Relaxed structures from a DFT study of NH3 adsorbed on bare β-Si3N4(10-10)

They can include metastable forms and reference structures, such as a clean host or a free molecule. Learned potentials proposed many of the starting structures, and made any amorphous part.

A slab (H15N49Si36), relaxed in r2SCAN+rVV10 with the first 48 atoms held:
100
Lattice="11.5584 0 0 -1.5723 11.451 0 0 0 23" pbc="T T F"
H 10.957 0.417 5
H 8.768 2.325 5
H 6.58 4.234 5
H 4.391 6.143 5
H 2.203 8.051 5
H 0.014 9.96 5
H 4.838 0.961 6.159
H 2.649 2.869 6.159
H 0.461 4.778 6.159
H 9.831 6.686 6.159
H 7.642 8.595 6.159
H 5.454 10.504 6.159
Si 10.872 0.317 6.477
Si 8.683 2.225 6.477
Si 6.495 4.134 6.477
Si 4.306 6.042 6.477
Si 2.118 7.951 6.477
Si -0.071 9.859 6.477
N 5.232 0.477 6.955
N 9.247 0.663 6.975
N 3.044 2.386 6.955
N 7.058 2.571 6.975
N 0.855 4.294 6.955
N 4.87 4.48 6.975
N 10.225 6.203 6.955
N 2.681 6.388 6.975
N 8.037 8.111 6.955
N 0.493 8.297 6.975
N 5.848 10.02 6.955
N 9.863 10.205 6.975
N 0.355 1.511 7.179
N 9.725 3.42 7.179
N 7.536 5.328 7.179
N 5.348 7.237 7.179
N 3.159 9.145 7.179
N 0.971 11.054 7.179
Si 1.998 1.187 7.629
Si -0.191 3.095 7.629
Si 9.18 5.003 7.629
Si 6.991 6.912 7.629
Si 4.803 8.82 7.629
Si 2.614 10.729 7.629
Si 6.138 1.516 7.997
Si 3.95 3.425 7.997
Si 1.761 5.333 7.997
Si -0.427 7.242 7.997
Si 8.943 9.15 7.997
Si 6.754 11.059 7.997
N 7.272 0.604 8.904
N 5.061 2.513 8.903
N 2.893 4.417 8.901
N 0.688 6.332 8.906
N 10.085 8.244 8.903
N 7.874 10.157 8.905
N 7.169 7.089 9.345
N -0.039 3.245 9.363
N 2.768 10.878 9.363
N 1.976 1.14 9.473
N 9.149 4.949 9.471
N 4.774 8.764 9.471
Si 3.474 0.567 10.4
Si 1.204 2.545 10.401
Si 10.646 4.382 10.4
Si 8.352 6.349 10.402
Si 6.271 8.165 10.401
Si 4.008 10.169 10.401
Si 7.381 0.764 10.648
Si 5.214 2.671 10.646
Si 3.034 4.574 10.644
Si 10.185 8.384 10.648
Si 0.847 6.459 10.65
Si 8.015 10.274 10.65
Si 8.077 3.753 10.799
Si 3.73 7.545 10.798
Si -0.671 11.364 10.824
N 6.976 2.482 10.868
N 2.607 6.293 10.867
N 9.779 10.106 10.873
N 9.099 0.49 11.011
N 4.731 4.316 11.025
N 0.347 8.123 11.011
Si 10.16 1.7 11.277
Si 1.413 9.329 11.276
N 0.22 1.371 11.36
N 4.281 1.559 11.38
N 9.611 3.254 11.351
N 2.075 3.484 11.377
N 7.39 5.189 11.354
N -0.103 5.369 11.384
N 5.246 7.058 11.352
N 9.246 7.281 11.374
N 3.028 8.995 11.353
N 7.068 9.178 11.378
N 0.867 10.887 11.357
N 4.875 11.11 11.381
Si 5.754 5.478 11.626
N 5.635 5.337 13.517
H 5.916 4.41 13.836
H 4.682 5.496 13.84
H 6.245 6.028 13.954

A slab (H15N49Si36), relaxed in r2SCAN+rVV10 with the first 48 atoms held:
100
Lattice="11.5584 0 0 -1.5723 11.451 0 0 0 23" pbc="T T F"
H 10.957 0.417 5
H 8.768 2.325 5
H 6.58 4.234 5
H 4.391 6.143 5
H 2.203 8.051 5
H 0.014 9.96 5
H 4.838 0.961 6.159
H 2.649 2.869 6.159
H 0.461 4.778 6.159
H 9.831 6.686 6.159
H 7.642 8.595 6.159
H 5.454 10.504 6.159
Si 10.872 0.317 6.477
Si 8.683 2.225 6.477
Si 6.495 4.134 6.477
Si 4.306 6.042 6.477
Si 2.118 7.951 6.477
Si -0.071 9.859 6.477
N 5.232 0.477 6.955
N 9.247 0.663 6.975
N 3.044 2.386 6.955
N 7.058 2.571 6.975
N 0.855 4.294 6.955
N 4.87 4.48 6.975
N 10.225 6.203 6.955
N 2.681 6.388 6.975
N 8.037 8.111 6.955
N 0.493 8.297 6.975
N 5.848 10.02 6.955
N 9.863 10.205 6.975
N 0.355 1.511 7.179
N 9.725 3.42 7.179
N 7.536 5.328 7.179
N 5.348 7.237 7.179
N 3.159 9.145 7.179
N 0.971 11.054 7.179
Si 1.998 1.187 7.629
Si -0.191 3.095 7.629
Si 9.18 5.003 7.629
Si 6.991 6.912 7.629
Si 4.803 8.82 7.629
Si 2.614 10.729 7.629
Si 6.138 1.516 7.997
Si 3.95 3.425 7.997
Si 1.761 5.333 7.997
Si -0.427 7.242 7.997
Si 8.943 9.15 7.997
Si 6.754 11.059 7.997
N 7.28 0.61 8.903
N 5.069 2.523 8.905
N 2.895 4.421 8.904
N 0.685 6.33 8.903
N 10.075 8.234 8.901
N 7.87 10.149 8.905
N 2.792 10.907 9.345
N -0.037 3.244 9.363
N 7.143 7.062 9.363
N 1.969 1.131 9.471
N 9.157 4.957 9.472
N 4.772 8.766 9.471
Si 3.467 0.531 10.401
Si 1.204 2.535 10.401
Si 10.655 4.384 10.4
Si 8.386 6.362 10.4
Si 6.269 8.199 10.4
Si 3.975 10.166 10.401
Si 7.381 0.75 10.648
Si 3.005 4.581 10.648
Si 0.837 6.488 10.646
Si 10.216 8.392 10.645
Si 5.211 2.64 10.651
Si 8.029 10.277 10.65
Si 8.083 3.73 10.824
Si 3.7 7.57 10.798
Si -0.647 11.362 10.797
N 6.974 2.472 10.873
N 2.599 6.299 10.867
N 9.789 10.11 10.867
N 9.101 0.489 11.011
N 4.722 4.308 11.011
N 0.354 8.133 11.027
Si 10.167 1.695 11.277
Si 5.784 5.517 11.277
N 0.223 1.361 11.353
N 4.263 1.544 11.378
N 9.621 3.253 11.357
N 2.07 3.476 11.381
N 7.402 5.188 11.359
N -0.095 5.376 11.38
N 5.234 7.071 11.351
N 9.257 7.301 11.377
N 3.014 9.006 11.353
N 7.079 9.186 11.384
N 0.87 10.875 11.351
N 4.869 11.098 11.374
Si 1.378 9.295 11.626
N 1.266 9.163 13.518
H 1.52 8.23 13.84
H 0.322 9.355 13.848
H 1.901 9.837 13.946
